Relaxed crystal structures

SmZrF7 (P21), relaxed in PBE0:
{"group": "P2_1", "cell": {"a": 6.149, "b": 5.876, "c": 8.367, "beta": 102.82}, "sites": [["Sm", "2a", 0.1549, 0, 0.1892], ["Zr", "2a", 0.3141, 0.9941, 0.7253], ["F", "2a", 0.0774, 0.2344, 0.7082], ["F", "2a", 0.0348, 0.2868, 0.0149], ["F", "2a", 0.0947, 0.7353, 0.7072], ["F", "2a", 0.2691, -0.0019, 0.4804], ["F", "2a", 0.3573, 0.9896, 0.9695], ["F", "2a", 0.4458, 0.2574, 0.2628], ["F", "2a", 0.4394, 0.7274, 0.2545]]}

YbZrF6 (Fm-3m), relaxed in PBE0:
{"group": "Fm-3m", "cell": {"a": 8.683}, "sites": [["Yb", "4b", 0.5, 0.5, 0.5], ["Zr", "4a", 0, 0, 0], ["F", "24e", 0.2316, 0, 0]]}

SrSm2Zr4F24 (P4/mmm), relaxed in PBE0:
{"group": "P4/mmm", "cell": {"a": 8.725, "c": 8.726}, "sites": [["Sr", "1c", 0.5, 0.5, 0], ["Sm", "2e", 0, 0.5, 0.5], ["Zr", "1d", 0.5, 0.5, 0.5], ["Zr", "1b", 0, 0, 0.5], ["Zr", "2f", 0, 0.5, 0], ["F", "2g", 0, 0, 0.2818], ["F", "4l", 0.28, 0, 0], ["F", "4m", 0.2406, 0, 0.5], ["F", "4n", 0.2309, 0.5, 0], ["F", "4o", 0.2659, 0.5, 0.5], ["F", "4i", 0, 0.5, 0.2449], ["F", "2h", 0.5, 0.5, 0.2762]]}

ZrF4 (I4/mmm), relaxed in PBE0:
{"group": "I4/mmm", "cell": {"a": 4.156, "c": 8.191}, "sites": [["Zr", "2a", 0, 0, 0], ["F", "4c", 0, 0.5, 0], ["F", "4e", 0, 0, 0.2352]]}

Sr2Sm2Zr3F22 (C2/m), relaxed in PBE0:
{"group": "C2/m", "cell": {"a": 10.568, "b": 6.411, "c": 17.703, "beta": 102.06}, "sites": [["Sm", "4i", 0.875, 0, 0.0604], ["Zr", "4i", 0.5777, 0, 0.2051], ["Sr", "4i", 0.2893, 0, 0.3521], ["Zr", "2c", 0, 0, 0.5], ["F", "4i", 0.0856, 0, 0.0606], ["F", "4e", 0.25, 0.25, 0], ["F", "4i", 0.7097, 0, 0.1371], ["F", "8j", 0.4628, 0.2198, 0.143], ["F", "4i", 0.4598, 0, 0.2804], ["F", "8j", 0.679, 0.2255, 0.2688], ["F", "4i", 0.127, 0, 0.4299], ["F", "8j", 0.8974, 0.2231, 0.4344]]}

Ba2Zr3F16 (P-1), relaxed in PBE0:
{"group": "P-1", "cell": {"a": 6.133, "b": 6.296, "c": 13.625, "alpha": 89.95, "beta": 103.53, "gamma": 120.78}, "sites": [["Zr", "2i", 0.3464, 0.1733, 0.0729], ["Ba", "2i", 0.1738, 0.5873, 0.2877], ["Zr", "1b", 0, 0, 0.5], ["F", "2i", 0.9181, 0.957, 0.0712], ["F", "1e", 0.5, 0.5, 0], ["F", "1d", 0.5, 0, 0], ["F", "2i", 0.7246, 0.363, 0.1545], ["F", "2i", 0.3106, 0.3879, 0.1661], ["F", "2i", 0.3147, 0.9244, 0.1667], ["F", "2i", 0.3671, 0.2462, 0.5854], ["F", "2i", 0.8604, 0.118, 0.5928], ["F", "2i", -0.012, 0.7459, 0.5916]]}

BaZr2F10 (C2/m), relaxed in PBE0:
{"group": "C2/m", "cell": {"a": 8.176, "b": 8.309, "c": 6.723, "beta": 98.4}, "sites": [["Ba", "2b", 0, 0.5, 0], ["Zr", "4i", 1.0767, 0, 0.2656], ["F", "4i", 0.681, 0, 0.7007], ["F", "4i", 0.8638, 0, 0.4183], ["F", "4i", 0.8602, 0, 0.0384], ["F", "8j", 1.0637, 0.2359, 0.226]]}

CaZr2F10 (C2/m), relaxed in PBE0:
{"group": "C2/m", "cell": {"a": 9.704, "b": 7.35, "c": 6.668, "beta": 101.93}, "sites": [["Ca", "2b", 0, 0.5, 0], ["Zr", "4i", 0.9371, 0, 0.2306], ["F", "4i", 0.8831, 0, 0.9052], ["F", "4i", 0.8846, 0, 0.5227], ["F", "4i", 0.7269, 0, 0.1674], ["F", "8j", 0.9513, 0.2696, 0.2062]]}

BaZr2F10 (P21/c), relaxed in PBE0:
{"group": "P2_1/c", "cell": {"a": 8.801, "b": 9.035, "c": 12.642, "beta": 111.75}, "sites": [["Ba", "4e", 0.2413, 0.6925, -0.1171], ["Zr", "4e", 0.2742, 0.3912, 0.1378], ["Zr", "4e", 0.2445, 0.3526, 0.4089], ["F", "4e", 0.2831, 0.5058, 0.2878], ["F", "4e", 0.2836, 0.2447, 0.2735], ["F", "4e", 0.2536, 0.3802, 0.9599], ["F", "4e", 0.2413, 0.326, 0.5721], ["F", "4e", 0.2907, 0.5983, 0.0936], ["F", "4e", 0.1751, 0.5497, 0.4418], ["F", "4e", 0.5143, 0.3662, 0.1823], ["F", "4e", 0.4851, 0.3374, 0.4864], ["F", "4e", 0.0341, 0.3908, 0.0956], ["F", "4e", 1.0115, 0.307, 0.316]]}

BaZr2F10 (C2/c), relaxed in PBE0:
{"group": "C2/c", "cell": {"a": 9.65, "b": 10.721, "c": 12.656, "beta": 126.91}, "sites": [["Ba", "4b", 0, 0.5, 0], ["Zr", "8f", 0.0181, 0.1009, 0.1184], ["F", "4e", 0, 0.2097, 0.25], ["F", "4e", 0, 0.9895, 0.25], ["F", "8f", 0.9896, 0.0868, 0.9393], ["F", "8f", 0.0658, 0.2722, 0.0877], ["F", "8f", 0.2716, 0.0715, 0.2533], ["F", "8f", 0.7607, 0.0881, 0.0078]]}

Sr3Sm2Zr4F28 (P21/c), relaxed in PBE0:
{"group": "P2_1/c", "cell": {"a": 22.85, "b": 6.256, "c": 10.575, "beta": 90.06}, "sites": [["Sm", "4e", 0.0464, 0.0121, 0.1464], ["Zr", "4e", 0.1577, 0.999, 0.4893], ["Sr", "4e", 0.2713, -0.0009, 0.8251], ["Zr", "4e", 0.3856, 1.0001, 0.1628], ["Sr", "2d", 0.5, 0, 0.5], ["F", "4e", 0.0361, 0.1152, 0.9427], ["F", "4e", 0.0099, 0.7728, 0.2848], ["F", "4e", 0.1095, 0.0173, 0.3297], ["F", "4e", 0.1164, 0.219, 0.5973], ["F", "4e", 0.1051, 0.7682, 0.5646], ["F", "4e", 0.214, 0.9714, 0.6341], ["F", "4e", 0.2087, 0.2289, 0.4177], ["F", "4e", 0.2056, 0.7704, 0.4072], ["F", "4e", 0.3333, 0.997, 0.01], ["F", "4e", 0.3341, 0.2256, 0.24], ["F", "4e", 0.3359, 0.7726, 0.2428], ["F", "4e", 0.4382, 1.003, 0.3151], ["F", "4e", 0.4357, 0.2287, 0.0849], ["F", "4e", 0.4366, 0.7742, 0.0849]]}

Sr3Sm2Zr4F28 (I-42m), relaxed in PBE0:
{"group": "I-42m", "cell": {"a": 5.201, "c": 40.906}, "sites": [["Sr", "2a", 0, 0, 0], ["Sr", "4e", 0, 0, 0.1113], ["Sm", "4e", 0, 0, 0.2224], ["Zr", "4e", 0, 0, 0.3323], ["Zr", "4e", 0, 0, 0.4443], ["F", "8i", 0.1918, 0.1918, 0.3671], ["F", "8i", 0.1991, 0.1991, 0.5222], ["F", "8i", 0.2024, 0.2024, 0.5885], ["F", "8i", 0.2054, 0.2054, 0.7359], ["F", "8i", 0.2221, 0.2221, 0.3034], ["F", "8i", 0.2227, 0.2227, 0.1675], ["F", "8i", 0.2238, 0.2238, 0.9441]]}

Sr3Sm2Zr4F28 (Cm), relaxed in PBE0:
{"group": "Cm", "cell": {"a": 10.678, "b": 6.305, "c": 22.522, "beta": 90.08}, "sites": [["Sm", "2a", 0, 0, 0], ["Sm", "2a", 0.6567, 0, 0.8847], ["Zr", "2a", 0.2929, 0, 0.0878], ["Zr", "2a", 0.9725, 0, 0.3135], ["Zr", "2a", 0.6464, 0, 0.5426], ["Zr", "2a", 0.3202, 0, 0.7715], ["Sr", "2a", 0.635, 0, 0.1977], ["Sr", "2a", 0.3097, 0, 0.4265], ["Sr", "2a", 0.9835, 0, 0.6555], ["F", "2a", 0.0944, 0, 0.0911], ["F", "2a", 0.2155, 0, 0.0018], ["F", "4b", 0.3988, 0.2258, 0.0415], ["F", "2a", 0.4493, 0, 0.1391], ["F", "4b", 0.2514, 0.2518, 0.1384], ["F", "2a", 0.8133, 0, 0.2672], ["F", "4b", 0.0476, 0.2262, 0.2626], ["F", "2a", 0.1272, 0, 0.3655], ["F", "4b", 0.9016, 0.2249, 0.3681], ["F", "2a", 0.4887, 0, 0.495], ["F", "4b", 0.7198, 0.228, 0.492], ["F", "2a", 0.8017, 0, 0.5941], ["F", "4b", 0.5745, 0.2238, 0.5973], ["F", "2a", 0.1626, 0, 0.7242], ["F", "4b", 0.3909, 0.226, 0.7198], ["F", "2a", 0.4832, 0, 0.8184], ["F", "4b", 0.2465, 0.2332, 0.8239], ["F", "2a", 0.822, 0, 0.9401], ["F", "4b", 0.5557, 0.2498, 0.9302]]}
